Relaxed structures from a DFT study of these cases:
- tetrakis(tert-butoxo)hafnium adsorbed on AlN(0001), with NH2 on three in four of the top Al atoms and NH3 on the rest
- the reaction N-H* + Hf(OtBu)4 → N-Hf(OtBu)3* + tBuOH (Hf(OtBu)4 = tetrakis(tert-butoxo)hafnium) on AlN(0001), with NH2 on three in four of the top Al atoms and NH3 on the rest

They can include metastable forms and reference structures, such as a clean host or a free molecule. Learned potentials proposed many of the starting structures, and made any amorphous part.

A slab (Al48C16H72HfN60O4), relaxed in r2SCAN+rVV10 with the first 57 atoms held:
201
Lattice="10.7517 0 0 -5.3759 9.3113 0 0 0 35" pbc="T T F"
H 1.787 0.009 6
H -0.886 1.552 6
H 1.786 3.095 6
H 7.163 3.113 6
H 4.49 4.656 6
H 1.787 6.216 6
H 7.163 6.199 6
H -0.885 7.759 6
H 1.787 9.303 6
N 7.169 0.002 7.022
N 4.48 1.552 7.023
N 9.854 1.552 7.022
N 1.793 3.106 7.022
N 7.169 3.103 7.022
N -0.896 4.656 7.023
N 4.478 4.656 7.022
N -3.583 6.209 7.023
N 1.793 6.206 7.022
N -0.897 7.76 7.023
N 4.48 7.759 7.023
N -3.583 9.31 7.023
Al 3.621 0.063 7.587
Al 0.896 1.552 7.617
Al 6.199 1.552 7.587
Al 3.62 3.04 7.587
Al -1.755 3.167 7.587
Al 0.823 4.656 7.587
Al 6.272 4.656 7.617
Al -1.755 6.144 7.587
Al 3.62 6.271 7.587
Al 0.896 7.76 7.617
Al 6.199 7.759 7.587
Al 3.621 9.248 7.587
N 3.584 0 9.482
N 8.96 0 9.482
N 0.896 1.552 9.482
N 6.272 1.552 9.482
N -1.792 3.104 9.482
N 3.584 3.104 9.482
N 0.896 4.656 9.482
N 6.272 4.656 9.482
N -1.792 6.208 9.482
N 3.584 6.208 9.482
N -4.48 7.759 9.482
N 0.896 7.759 9.482
Al 1.792 0 10.07
Al 7.168 0 10.07
Al -0.896 1.552 10.07
Al 4.48 1.552 10.07
Al 1.792 3.104 10.07
Al 7.168 3.104 10.07
Al -0.896 4.656 10.07
Al 4.48 4.656 10.07
Al -3.584 6.208 10.07
Al 1.792 6.208 10.07
Al -0.896 7.759 10.07
Al 4.48 7.759 10.07
N 1.79 0.006 11.948
N -0.889 1.552 11.947
N 7.165 3.109 11.947
N 7.163 6.205 11.947
N -0.891 7.758 11.947
N 1.789 9.306 11.947
N 4.478 1.553 11.957
N 1.79 3.102 11.954
N -0.894 4.657 11.956
N 4.481 4.654 11.954
N 1.792 6.21 11.953
N 4.48 7.757 11.957
Al 8.957 0.005 12.556
Al 0.898 1.553 12.585
Al 6.278 1.552 12.555
Al 3.579 3.106 12.571
Al 8.958 3.099 12.555
Al 0.901 4.658 12.57
Al 6.27 4.657 12.58
Al -1.797 6.212 12.558
Al 3.583 6.202 12.571
Al -4.474 7.763 12.56
Al 0.896 7.758 12.582
Al -1.794 9.304 12.559
N 8.957 0.008 14.431
N 6.279 1.551 14.431
N 8.956 3.098 14.431
N -1.803 6.211 14.436
N -4.472 7.767 14.439
N -1.79 9.299 14.437
N 0.899 1.554 14.465
N 3.577 3.099 14.461
N 0.897 4.663 14.458
N 6.268 4.657 14.459
N 3.59 6.204 14.459
N 0.896 7.756 14.461
Al 4.488 1.54 14.975
Al -0.907 4.655 14.972
Al 4.483 7.772 14.974
Al 1.8 0.007 15.076
Al 7.169 0.002 15.069
Al 9.853 1.552 15.073
Al 1.78 3.107 15.092
Al 7.17 3.103 15.066
Al 4.484 4.645 15.089
Al 1.799 6.217 15.091
Al 7.157 6.209 15.069
Al -0.893 7.749 15.071
N 7.103 0.001 16.928
N 1.879 0.085 16.94
N 4.53 1.449 16.909
N -0.859 1.499 16.934
N 1.651 3.146 16.941
N 7.203 3.16 16.926
N 4.517 4.509 16.935
N -0.999 4.671 16.906
N 7.049 6.237 16.93
N 1.899 6.307 16.936
N -0.869 7.639 16.931
N 4.534 7.847 16.909
H 5.377 0.915 17.187
H 3.667 0.977 17.23
H -0.063 2.071 17.224
H 6.313 3.561 17.229
H -1.886 4.206 17.179
H -0.98 5.658 17.219
H 5.377 7.334 17.22
H 1.811 8.341 17.231
H 4.581 8.845 17.192
H 1.076 0.575 17.323
H 4.589 2.394 17.292
H -0.215 4.148 17.301
H 7.035 5.303 17.326
H 3.687 7.427 17.297
H -0.046 8.074 17.333
H 7.876 0.46 17.394
H 9.106 1.933 17.403
H 7.217 2.25 17.371
H 1.79 4.034 17.402
H 3.683 4.177 17.399
H 2.605 5.754 17.398
H -2.898 6.667 17.372
H -1.634 8.124 17.387
H -3.537 8.492 17.398
H 2.048 2.412 17.512
H 4.969 5.201 17.517
H 1.077 6.347 17.524
H -2.024 3.704 19.386
H 5.954 7.154 19.385
H 7.247 1.666 19.529
H 4.42 2.955 19.458
H 3.391 5.277 19.495
H -2.285 6.934 19.533
H -0.567 2.753 19.737
H 8.681 0.663 19.828
H 2.839 2.202 19.786
H 1.786 4.565 19.799
H -2.184 8.68 19.837
H -4.756 8.886 19.769
C 3.729 2.645 20.246
C -1.393 3.312 20.187
C 5.958 7.881 20.201
C 7.906 1.27 20.305
C 2.7 4.937 20.27
C -2.294 7.701 20.31
H -0.986 4.153 20.754
H 5.028 7.777 20.767
H 4.224 1.881 20.85
H 2.443 5.795 20.894
H 7.312 0.629 20.96
H -1.435 7.53 20.964
C 8.522 2.418 21.099
C 3.366 3.85 21.111
C -3.593 7.619 21.106
O 7.47 3.195 21.636
O 4.556 4.383 21.648
O 7.044 6.31 21.625
H 1.915 0.316 21.917
H -0.572 1.258 21.882
H 1.515 3.022 21.884
C 9.363 1.882 22.253
C 2.455 3.433 22.261
Hf 6.362 4.631 22.265
C -3.571 8.601 22.274
H -0.964 2.708 22.827
H -4.499 8.528 22.845
H 8.743 1.281 22.921
H 2.946 2.674 22.874
H 2.229 4.294 22.892
H -2.737 8.373 22.94
O 6.371 4.642 24.18
H 7.216 2.573 25.564
H 8.463 3.829 25.567
C 6.441 4.588 25.588
H 4.783 3.212 25.726
H -2.946 6.257 25.68
H 4.319 4.919 25.797
H 6.098 6.71 25.786
C 7.489 3.548 25.973
C 5.066 4.191 26.116
C 6.838 5.97 26.095
H 7.576 3.46 27.057
H 5.064 4.145 27.207
H 6.91 5.983 27.185

A slab (Al48C16H72HfN60O4), relaxed in r2SCAN+rVV10 with the first 57 atoms held:
201
Lattice="10.7517 0 0 -5.3759 9.3113 0 0 0 35" pbc="T T F"
H 1.787 0.009 6
H -0.886 1.552 6
H 1.786 3.095 6
H 7.163 3.113 6
H 4.49 4.656 6
H 1.787 6.216 6
H 7.163 6.199 6
H -0.885 7.759 6
H 1.787 9.303 6
N 7.169 0.002 7.022
N 4.48 1.552 7.023
N 9.854 1.552 7.022
N 1.793 3.106 7.022
N 7.169 3.103 7.022
N -0.896 4.656 7.023
N 4.478 4.656 7.022
N -3.583 6.209 7.023
N 1.793 6.206 7.022
N -0.897 7.76 7.023
N 4.48 7.759 7.023
N -3.583 9.31 7.023
Al 3.621 0.063 7.587
Al 0.896 1.552 7.617
Al 6.199 1.552 7.587
Al 3.62 3.04 7.587
Al -1.755 3.167 7.587
Al 0.823 4.656 7.587
Al 6.272 4.656 7.617
Al -1.755 6.144 7.587
Al 3.62 6.271 7.587
Al 0.896 7.76 7.617
Al 6.199 7.759 7.587
Al 3.621 9.248 7.587
N 3.584 0 9.482
N 8.96 0 9.482
N 0.896 1.552 9.482
N 6.272 1.552 9.482
N -1.792 3.104 9.482
N 3.584 3.104 9.482
N 0.896 4.656 9.482
N 6.272 4.656 9.482
N -1.792 6.208 9.482
N 3.584 6.208 9.482
N -4.48 7.759 9.482
N 0.896 7.759 9.482
Al 1.792 0 10.07
Al 7.168 0 10.07
Al -0.896 1.552 10.07
Al 4.48 1.552 10.07
Al 1.792 3.104 10.07
Al 7.168 3.104 10.07
Al -0.896 4.656 10.07
Al 4.48 4.656 10.07
Al -3.584 6.208 10.07
Al 1.792 6.208 10.07
Al -0.896 7.759 10.07
Al 4.48 7.759 10.07
N 1.791 0.006 11.947
N -0.889 1.552 11.948
N 7.165 3.109 11.947
N 7.164 6.204 11.948
N -0.89 7.758 11.948
N 1.788 9.306 11.947
N 4.478 1.553 11.958
N 1.79 3.103 11.954
N -0.894 4.657 11.956
N 4.482 4.654 11.954
N 1.792 6.21 11.954
N 4.48 7.757 11.957
Al 8.957 0.004 12.553
Al 0.899 1.553 12.582
Al 6.278 1.552 12.556
Al 3.579 3.107 12.571
Al 8.957 3.1 12.556
Al 0.9 4.658 12.572
Al 6.27 4.656 12.582
Al -1.796 6.212 12.559
Al 3.583 6.201 12.571
Al -4.473 7.763 12.558
Al 0.896 7.757 12.584
Al -1.793 9.304 12.559
N 8.957 0.005 14.428
N 6.281 1.551 14.432
N 8.954 3.1 14.432
N -1.801 6.211 14.438
N -4.471 7.769 14.435
N -1.79 9.299 14.438
N 0.901 1.554 14.462
N 3.577 3.1 14.46
N 0.895 4.664 14.462
N 6.268 4.655 14.462
N 3.59 6.202 14.461
N 0.897 7.755 14.464
Al 4.488 1.542 14.972
Al -0.909 4.654 14.981
Al 4.484 7.77 14.971
Al 1.8 0.008 15.076
Al 7.17 0.002 15.069
Al 9.853 1.551 15.061
Al 1.78 3.107 15.091
Al 7.17 3.102 15.075
Al 4.484 4.645 15.093
Al 1.799 6.216 15.097
Al 7.158 6.21 15.065
Al -0.892 7.75 15.074
N 7.116 0.008 16.931
N 1.884 0.076 16.941
N -0.857 1.493 16.916
N 4.531 1.453 16.904
N 1.647 3.149 16.937
N 7.2 3.151 16.94
N 4.51 4.507 16.941
N -1.007 4.661 16.919
N 7.055 6.25 16.921
N 1.898 6.309 16.945
N -0.87 7.644 16.935
N 4.545 7.847 16.905
H 5.378 0.92 17.184
H 3.67 0.975 17.223
H -0.058 2.058 17.208
H 6.313 3.562 17.236
H -1.896 4.197 17.195
H -0.985 5.646 17.236
H 5.392 7.337 17.214
H 1.816 8.349 17.238
H 4.591 8.851 17.173
H 1.094 0.577 17.335
H 4.587 2.394 17.296
H -0.222 4.135 17.308
H 6.994 5.326 17.334
H 3.7 7.434 17.303
H -0.045 8.077 17.338
H 7.913 0.455 17.37
H 9.113 1.926 17.393
H 7.196 2.236 17.377
H 1.768 4.042 17.395
H 3.669 4.167 17.387
H 2.606 5.76 17.412
H -2.877 6.648 17.364
H -1.635 8.14 17.379
H -3.552 8.473 17.378
H 2.042 2.425 17.521
H 4.939 5.205 17.534
H 1.074 6.355 17.53
H 2.773 1.644 19.403
H 4.626 9.222 19.425
H 5.734 6.401 19.519
H -2.597 7.165 19.519
H -0.175 2.36 19.576
H 3.904 3.013 19.569
H -0.724 9.29 19.601
H 8.279 0.215 19.719
H -2.079 5.478 19.706
H 5.836 1.288 19.761
H 8.863 2.75 19.82
H 6.214 4.711 19.761
C 3.277 2.302 20.117
C 9.243 0.032 20.201
C -2.375 6.381 20.246
C 5.148 0.641 20.314
C -0.958 2.481 20.329
C 5.974 5.648 20.273
H 2.514 2.86 20.666
H 3.8 8.414 20.773
H 5.097 5.49 20.905
H -1.535 6.715 20.859
H 5.729 0.027 21.005
H -0.677 3.297 20.998
C 9.631 1.185 21.121
C 4.114 1.463 21.079
C 7.152 6.124 21.119
H 5.491 3.039 21.647
O 0.125 0.879 21.715
O -3.974 7.341 21.736
O 3.255 0.567 21.753
H 7.627 1.623 21.822
H 7.765 4.155 21.786
C 4.789 2.349 22.119
C 8.603 1.359 22.233
C 7.475 5.115 22.215
Hf -3.786 9.141 22.378
H 4.041 2.932 22.661
H 8.499 0.43 22.799
H 5.333 1.735 22.839
H -2.454 5.482 22.832
H 8.918 2.147 22.919
H 6.605 4.961 22.856
O -3.803 9.131 24.303
H 4.511 8.332 24.971
H 6.398 6.671 25.061
H 10.149 0.692 25.495
C -4.218 8.757 25.602
H -2.781 7.15 25.718
C 5.024 8.962 25.702
C -3.859 7.289 25.814
H 1.645 1.381 26.423
H 2.968 0.208 26.494
C 1.889 0.333 26.603
H 4.655 8.705 26.697
H 6.584 6.947 26.804
H 1.609 0.08 27.627

A slab (Al48C16H72HfN60O4), relaxed in r2SCAN+rVV10 with the first 57 atoms held:
201
Lattice="10.7517 0 0 -5.3759 9.3113 0 0 0 35" pbc="T T F"
H 1.787 0.009 6
H -0.886 1.552 6
H 1.786 3.095 6
H 7.163 3.113 6
H 4.49 4.656 6
H 1.787 6.216 6
H 7.163 6.199 6
H -0.885 7.759 6
H 1.787 9.303 6
N 7.169 0.002 7.022
N 4.48 1.552 7.023
N 9.854 1.552 7.022
N 1.793 3.106 7.022
N 7.169 3.103 7.022
N -0.896 4.656 7.023
N 4.478 4.656 7.022
N -3.583 6.209 7.023
N 1.793 6.206 7.022
N -0.897 7.76 7.023
N 4.48 7.759 7.023
N -3.583 9.31 7.023
Al 3.621 0.063 7.587
Al 0.896 1.552 7.617
Al 6.199 1.552 7.587
Al 3.62 3.04 7.587
Al -1.755 3.167 7.587
Al 0.823 4.656 7.587
Al 6.272 4.656 7.617
Al -1.755 6.144 7.587
Al 3.62 6.271 7.587
Al 0.896 7.76 7.617
Al 6.199 7.759 7.587
Al 3.621 9.248 7.587
N 3.584 0 9.482
N 8.96 0 9.482
N 0.896 1.552 9.482
N 6.272 1.552 9.482
N -1.792 3.104 9.482
N 3.584 3.104 9.482
N 0.896 4.656 9.482
N 6.272 4.656 9.482
N -1.792 6.208 9.482
N 3.584 6.208 9.482
N -4.48 7.759 9.482
N 0.896 7.759 9.482
Al 1.792 0 10.07
Al 7.168 0 10.07
Al -0.896 1.552 10.07
Al 4.48 1.552 10.07
Al 1.792 3.104 10.07
Al 7.168 3.104 10.07
Al -0.896 4.656 10.07
Al 4.48 4.656 10.07
Al -3.584 6.208 10.07
Al 1.792 6.208 10.07
Al -0.896 7.759 10.07
Al 4.48 7.759 10.07
N 1.79 0.007 11.945
N 7.163 6.203 11.945
N -0.889 7.757 11.946
N 7.164 -0.001 11.951
N -0.892 1.549 11.952
N 4.481 1.554 11.958
N 1.786 3.103 11.951
N 7.169 3.109 11.952
N -0.894 4.654 11.958
N 4.484 4.652 11.951
N 1.794 6.213 11.951
N 4.478 7.759 11.958
Al 8.954 0.004 12.567
Al 0.895 1.554 12.583
Al 6.278 1.556 12.568
Al 3.575 3.107 12.565
Al 8.96 3.097 12.567
Al 0.903 4.661 12.567
Al 6.271 4.655 12.583
Al -1.798 6.212 12.553
Al 3.585 6.198 12.566
Al -4.473 7.762 12.552
Al 0.899 7.76 12.581
Al -1.793 9.305 12.551
N 3.564 3.1 14.449
N -1.804 6.212 14.428
N -4.469 7.767 14.427
N -1.791 9.299 14.425
N 0.896 1.553 14.462
N 6.275 1.564 14.453
N -1.783 3.096 14.452
N 0.903 4.676 14.453
N 6.271 4.656 14.463
N 3.597 6.192 14.45
N 0.899 7.759 14.46
N 3.573 9.309 14.451
Al 4.472 1.545 14.966
Al -0.899 4.665 14.969
Al 4.49 7.757 14.963
Al 1.8 0.004 15.065
Al 7.156 0.004 15.09
Al 9.86 1.539 15.09
Al 1.769 3.11 15.086
Al 7.179 3.114 15.089
Al 4.485 4.63 15.085
Al 1.811 6.225 15.086
Al 7.16 6.214 15.066
Al -0.896 7.751 15.057
N 1.873 0.094 16.927
N 7.007 0.065 16.935
N 9.887 1.381 16.935
N 4.408 1.471 16.894
N 1.58 3.162 16.927
N 7.295 3.223 16.935
N 4.537 4.441 16.926
N -0.939 4.749 16.899
N 7.045 6.232 16.93
N 1.949 6.373 16.928
N -0.85 7.652 16.917
N 4.577 7.755 16.891
H 1.027 0.563 17.249
H 5.195 0.893 17.211
H 3.506 1.024 17.169
H -1.837 4.361 17.214
H 7.072 5.262 17.242
H -0.867 5.751 17.173
H 5.408 7.196 17.178
H -0.026 8.165 17.229
H 4.686 8.732 17.195
H 4.498 2.42 17.267
H -0.164 4.192 17.27
H 3.702 7.366 17.253
H 7.16 0.941 17.411
H 9.042 1.106 17.413
H 7.951 2.637 17.429
H 1.786 4.028 17.404
H 3.682 4.208 17.412
H 2.576 5.754 17.422
H -2.919 6.661 17.404
H -1.618 8.119 17.385
H -3.531 8.51 17.401
H -0.365 2.075 17.476
H 1.878 2.391 17.509
H 6.432 3.305 17.459
H 5.063 5.095 17.491
H 1.128 6.531 17.498
H 1.986 8.606 17.487
H 0.944 5.103 19.314
H -0.975 6.767 19.318
H 5.843 0.879 19.415
H 4.221 6.209 19.362
H 5.116 8.606 19.524
H 8.343 1.209 19.597
H 5.552 2.621 19.63
H 8.123 2.962 19.801
H 5.841 5.601 19.75
H -0.153 3.865 19.96
H -2.084 5.591 20.05
H -4.032 7.987 19.951
C 5.69 1.669 20.153
C 0.539 4.667 20.23
C 4.891 5.932 20.179
C 8.173 2.005 20.328
C -1.325 6.35 20.265
C 5.749 8.285 20.353
H 4.78 1.442 20.711
H 4.438 5.1 20.726
H 1.365 4.236 20.799
H -1.789 7.15 20.846
H 9.026 2.022 21.01
C -0.158 5.752 21.046
H -4.859 9.137 21.022
C 6.884 1.732 21.101
C 5.09 7.13 21.103
O 0.779 6.781 21.289
O 3.819 7.558 21.544
O 7.009 0.478 21.735
H 6.586 3.788 21.722
H 6.905 6.382 22.03
Hf 2.042 7.954 22.144
C 6.667 2.796 22.171
H -1.355 4.388 22.235
C 5.915 6.738 22.325
C -0.636 5.197 22.384
H 5.75 2.59 22.726
H 7.502 2.798 22.875
H 5.41 5.944 22.879
H 0.21 4.813 22.958
H -1.117 5.985 22.968
H 6.037 7.597 22.987
O 1.947 7.7 24.042
H 7.706 0.679 25.294
C 2.037 7.856 25.442
H 4.157 8.257 25.372
H 6.013 0.19 25.455
H 3.748 6.546 25.568
H 1.334 5.847 25.803
H 0.052 7.067 25.751
C 1.655 9.292 25.791
C 3.473 7.561 25.862
C 1.071 6.867 26.087
H 7.084 0.151 26.868
H 3.595 7.657 26.943
H 1.1 6.945 27.176

A slab (Al48C16H72HfN60O4), relaxed in r2SCAN+rVV10 with the first 57 atoms held:
201
Lattice="10.7517 0 0 -5.3759 9.3113 0 0 0 35" pbc="T T F"
H 1.787 0.009 6
H -0.886 1.552 6
H 1.786 3.095 6
H 7.163 3.113 6
H 4.49 4.656 6
H 1.787 6.216 6
H 7.163 6.199 6
H -0.885 7.759 6
H 1.787 9.303 6
N 7.169 0.002 7.022
N 4.48 1.552 7.023
N 9.854 1.552 7.022
N 1.793 3.106 7.022
N 7.169 3.103 7.022
N -0.896 4.656 7.023
N 4.478 4.656 7.022
N -3.583 6.209 7.023
N 1.793 6.206 7.022
N -0.897 7.76 7.023
N 4.48 7.759 7.023
N -3.583 9.31 7.023
Al 3.621 0.063 7.587
Al 0.896 1.552 7.617
Al 6.199 1.552 7.587
Al 3.62 3.04 7.587
Al -1.755 3.167 7.587
Al 0.823 4.656 7.587
Al 6.272 4.656 7.617
Al -1.755 6.144 7.587
Al 3.62 6.271 7.587
Al 0.896 7.76 7.617
Al 6.199 7.759 7.587
Al 3.621 9.248 7.587
N 3.584 0 9.482
N 8.96 0 9.482
N 0.896 1.552 9.482
N 6.272 1.552 9.482
N -1.792 3.104 9.482
N 3.584 3.104 9.482
N 0.896 4.656 9.482
N 6.272 4.656 9.482
N -1.792 6.208 9.482
N 3.584 6.208 9.482
N -4.48 7.759 9.482
N 0.896 7.759 9.482
Al 1.792 0 10.07
Al 7.168 0 10.07
Al -0.896 1.552 10.07
Al 4.48 1.552 10.07
Al 1.792 3.104 10.07
Al 7.168 3.104 10.07
Al -0.896 4.656 10.07
Al 4.48 4.656 10.07
Al -3.584 6.208 10.07
Al 1.792 6.208 10.07
Al -0.896 7.759 10.07
Al 4.48 7.759 10.07
N 1.791 0.007 11.945
N 7.162 6.203 11.946
N -0.889 7.757 11.945
N -0.893 1.549 11.951
N 4.481 1.554 11.958
N 1.788 3.103 11.951
N 7.169 3.109 11.952
N -0.895 4.655 11.958
N 4.484 4.652 11.952
N 1.794 6.213 11.951
N 4.478 7.759 11.958
N 1.787 9.31 11.951
Al 8.953 0.003 12.566
Al 0.896 1.554 12.579
Al 6.278 1.556 12.568
Al 3.576 3.107 12.568
Al 8.96 3.097 12.566
Al 0.903 4.662 12.566
Al 6.271 4.654 12.584
Al -1.798 6.212 12.552
Al 3.585 6.199 12.567
Al -4.474 7.762 12.553
Al 0.898 7.76 12.582
Al -1.792 9.305 12.553
N 0.902 4.675 14.45
N -1.805 6.213 14.427
N -4.47 7.768 14.429
N -1.789 9.299 14.428
N 3.572 9.308 14.449
N 0.897 1.554 14.457
N 6.276 1.564 14.453
N -1.783 3.096 14.451
N 3.565 3.099 14.454
N 6.271 4.654 14.464
N 3.597 6.193 14.452
N 0.898 7.759 14.46
Al 4.475 1.544 14.971
Al -0.899 4.666 14.966
Al 4.488 7.758 14.969
Al 1.802 0.006 15.06
Al 7.155 0.004 15.091
Al 9.86 1.538 15.082
Al 1.768 3.11 15.082
Al 7.18 3.112 15.092
Al 4.485 4.632 15.087
Al 1.809 6.226 15.085
Al 7.16 6.214 15.064
Al -0.896 7.75 15.063
N 1.874 0.104 16.921
N 7.008 0.056 16.935
N 9.892 1.377 16.925
N 4.421 1.463 16.902
N 1.575 3.161 16.925
N 7.29 3.219 16.938
N 4.54 4.45 16.931
N -0.93 4.755 16.895
N 7.043 6.226 16.927
N 1.952 6.359 16.926
N -0.848 7.635 16.923
N 4.574 7.755 16.899
H 1.016 0.557 17.235
H 5.208 0.879 17.215
H 3.516 1.021 17.172
H -1.82 4.36 17.219
H 7.085 5.255 17.236
H -0.863 5.76 17.167
H 5.407 7.199 17.181
H -0.022 8.138 17.244
H 4.678 8.731 17.209
H 4.514 2.41 17.279
H -0.147 4.203 17.259
H 3.703 7.36 17.267
H 7.172 0.919 17.43
H 9.036 1.118 17.393
H 1.813 4.025 17.391
H 3.696 4.198 17.425
H 2.602 5.744 17.393
H -2.928 6.666 17.4
H -1.612 8.088 17.409
H -3.515 8.519 17.393
H -0.367 2.083 17.457
H 1.882 2.385 17.497
H 7.943 2.646 17.45
H 6.425 3.318 17.456
H 5.066 5.107 17.493
H 1.136 6.476 17.512
H 1.975 8.583 17.474
H -0.902 3.291 19.404
H 8.809 0.983 19.541
H 3.288 2.409 19.548
H -4.896 8.676 19.456
H -2.381 8.933 19.488
H 1.767 4.442 19.566
H 6.026 6.921 19.629
H 4.728 3.435 19.709
H 8.276 4.067 19.672
H 3.182 5.515 19.713
H -2.152 7.187 19.709
H 7.202 1.709 19.802
C -1.598 3.644 20.17
C 5.944 7.862 20.18
C -2.313 8.134 20.229
C 8.114 1.361 20.295
C 3.946 2.908 20.265
C 2.449 4.926 20.271
H -1.103 4.433 20.742
H 5.035 7.842 20.786
H 4.414 2.14 20.886
H 1.866 5.605 20.896
H -1.448 8.326 20.867
H 7.853 0.535 20.96
C 8.773 2.487 21.089
C 3.14 3.872 21.133
C -3.587 8.088 21.067
O 1.641 0.028 21.71
O -0.797 1.978 21.67
H 4.823 5.126 21.679
H -3.363 6.021 21.679
O 2.143 3.138 21.81
H 6.918 3.367 21.791
C -3.484 7.006 22.136
C 7.848 2.966 22.202
C 4.04 4.541 22.167
Hf 0.975 1.704 22.358
H 8.335 3.748 22.788
H 4.512 3.789 22.801
H 3.453 5.208 22.801
H 6.366 6.996 22.752
H -2.626 7.196 22.783
H 7.602 2.137 22.869
O 0.891 1.654 24.281
H 5.245 8.557 24.777
H 9.126 1.238 24.976
H -3.822 8.644 25.315
C 0.458 1.18 25.542
C -4.84 8.967 25.54
H -1.032 2.734 25.714
C 9.772 1.644 25.758
H 2.411 1.46 26.415
H 5.62 8.556 26.509
C 1.381 1.766 26.605
H 1.337 2.856 26.579
H 9.394 1.315 26.728
H 1.094 1.428 27.603

A slab (Al48C16H72HfN60O4), relaxed in r2SCAN+rVV10 with the first 57 atoms held:
201
Lattice="10.7517 0 0 -5.3759 9.3113 0 0 0 35" pbc="T T F"
H 1.787 0.009 6
H -0.886 1.552 6
H 1.786 3.095 6
H 7.163 3.113 6
H 4.49 4.656 6
H 1.787 6.216 6
H 7.163 6.199 6
H -0.885 7.759 6
H 1.787 9.303 6
N 7.169 0.002 7.022
N 4.48 1.552 7.023
N 9.854 1.552 7.022
N 1.793 3.106 7.022
N 7.169 3.103 7.022
N -0.896 4.656 7.023
N 4.478 4.656 7.022
N -3.583 6.209 7.023
N 1.793 6.206 7.022
N -0.897 7.76 7.023
N 4.48 7.759 7.023
N -3.583 9.31 7.023
Al 3.621 0.063 7.587
Al 0.896 1.552 7.617
Al 6.199 1.552 7.587
Al 3.62 3.04 7.587
Al -1.755 3.167 7.587
Al 0.823 4.656 7.587
Al 6.272 4.656 7.617
Al -1.755 6.144 7.587
Al 3.62 6.271 7.587
Al 0.896 7.76 7.617
Al 6.199 7.759 7.587
Al 3.621 9.248 7.587
N 3.584 0 9.482
N 8.96 0 9.482
N 0.896 1.552 9.482
N 6.272 1.552 9.482
N -1.792 3.104 9.482
N 3.584 3.104 9.482
N 0.896 4.656 9.482
N 6.272 4.656 9.482
N -1.792 6.208 9.482
N 3.584 6.208 9.482
N -4.48 7.759 9.482
N 0.896 7.759 9.482
Al 1.792 0 10.07
Al 7.168 0 10.07
Al -0.896 1.552 10.07
Al 4.48 1.552 10.07
Al 1.792 3.104 10.07
Al 7.168 3.104 10.07
Al -0.896 4.656 10.07
Al 4.48 4.656 10.07
Al -3.584 6.208 10.07
Al 1.792 6.208 10.07
Al -0.896 7.759 10.07
Al 4.48 7.759 10.07
N 1.791 0.007 11.945
N 7.163 6.203 11.945
N -0.889 7.757 11.945
N -0.893 1.549 11.951
N 4.48 1.554 11.958
N 1.787 3.103 11.951
N 7.168 3.109 11.951
N -0.894 4.655 11.959
N 4.484 4.652 11.951
N 1.794 6.213 11.951
N 4.478 7.759 11.958
N 1.787 9.309 11.951
Al 8.953 0.003 12.566
Al 0.895 1.554 12.581
Al 6.279 1.556 12.566
Al 3.576 3.108 12.566
Al 8.96 3.097 12.566
Al 0.904 4.662 12.567
Al 6.271 4.654 12.584
Al -1.798 6.213 12.553
Al 3.585 6.199 12.566
Al -4.473 7.762 12.552
Al 0.898 7.759 12.584
Al -1.792 9.304 12.553
N -1.804 6.214 14.427
N -4.469 7.767 14.426
N -1.789 9.298 14.427
N 0.896 1.554 14.459
N 6.276 1.563 14.45
N -1.784 3.095 14.45
N 3.564 3.101 14.451
N 0.903 4.675 14.452
N 6.271 4.655 14.463
N 3.596 6.193 14.451
N 0.897 7.759 14.464
N 3.571 9.308 14.45
Al 4.475 1.545 14.963
Al -0.899 4.665 14.963
Al 4.489 7.758 14.965
Al 1.801 0.004 15.06
Al 7.154 0.005 15.092
Al 9.859 1.538 15.085
Al 1.769 3.11 15.085
Al 7.179 3.112 15.091
Al 4.485 4.633 15.086
Al 1.81 6.225 15.089
Al 7.16 6.214 15.066
Al -0.897 7.75 15.068
N 1.872 0.093 16.922
N 7.004 0.06 16.937
N 9.893 1.382 16.93
N 4.421 1.47 16.888
N 1.581 3.157 16.929
N 7.285 3.217 16.935
N 4.536 4.451 16.93
N -0.94 4.749 16.888
N 7.043 6.231 16.928
N 1.95 6.359 16.933
N -0.851 7.636 16.931
N 4.577 7.752 16.891
H 1.019 0.549 17.242
H 5.205 0.886 17.205
H 3.518 1.029 17.163
H -1.836 4.358 17.203
H 7.067 5.261 17.242
H -0.871 5.751 17.167
H 5.41 7.194 17.173
H -0.023 8.139 17.248
H 4.682 8.726 17.203
H 4.516 2.417 17.264
H -0.165 4.193 17.261
H 3.707 7.358 17.261
H 7.17 0.927 17.426
H 9.041 1.129 17.408
H 1.804 4.022 17.402
H 3.69 4.19 17.415
H 2.597 5.743 17.406
H -2.923 6.658 17.406
H -1.613 8.101 17.411
H -3.523 8.501 17.382
H -0.349 2.079 17.457
H 1.881 2.38 17.503
H 7.941 2.656 17.457
H 6.426 3.333 17.458
H 5.056 5.101 17.504
H 1.129 6.478 17.511
H 1.981 8.591 17.477
H 3.328 0.245 19.33
H 9.094 0.046 19.354
H -1.307 3.143 19.398
H 0.795 4.593 19.412
H -4.724 8.302 19.433
H 3.405 2.795 19.456
H 5.069 0.139 19.673
H -2.337 4.561 19.686
H -0.204 6.042 19.666
H 2.958 7.789 19.7
H 5.151 2.737 19.779
H 5.321 6.713 19.781
C 4.075 0.199 20.126
C 4.16 2.712 20.241
C -1.738 3.785 20.17
C 0.325 5.227 20.168
C 5.681 7.642 20.231
C 3.395 8.685 20.151
H -1.471 8.599 20.704
H 2.624 9.189 20.738
H 8.358 3.173 20.794
H 1.112 5.655 20.794
H 4.062 3.576 20.902
H -4.22 7.408 20.876
C 3.95 1.421 21.032
C -0.624 4.39 21.022
C 4.585 8.332 21.04
O 10.487 0.225 21.558
O 2.643 1.441 21.563
O 0.117 3.333 21.592
H -1.798 6.064 21.749
H 5.972 1.34 21.816
H 3.728 6.511 21.849
C -1.213 5.234 22.15
C 4.944 1.336 22.187
Hf 0.842 1.659 22.195
C 4.14 7.457 22.207
H 4.782 0.417 22.753
H -1.863 4.621 22.777
H -0.412 5.638 22.772
H 3.374 7.971 22.79
H 4.813 2.186 22.86
H 4.988 7.242 22.861
O 0.846 1.631 24.112
H 9.26 2.255 25.181
H -0.356 3.602 25.367
H 4.7 9.195 25.358
C 0.558 1.65 25.493
C -0.612 2.603 25.726
H -4.351 8.866 25.725
C 0.192 0.232 25.922
H 2.066 3.14 25.898
H 2.643 1.471 26.016
C 1.803 2.133 26.229
H -0.863 2.667 26.787
H -0.045 0.192 26.987
H 1.639 2.153 27.308
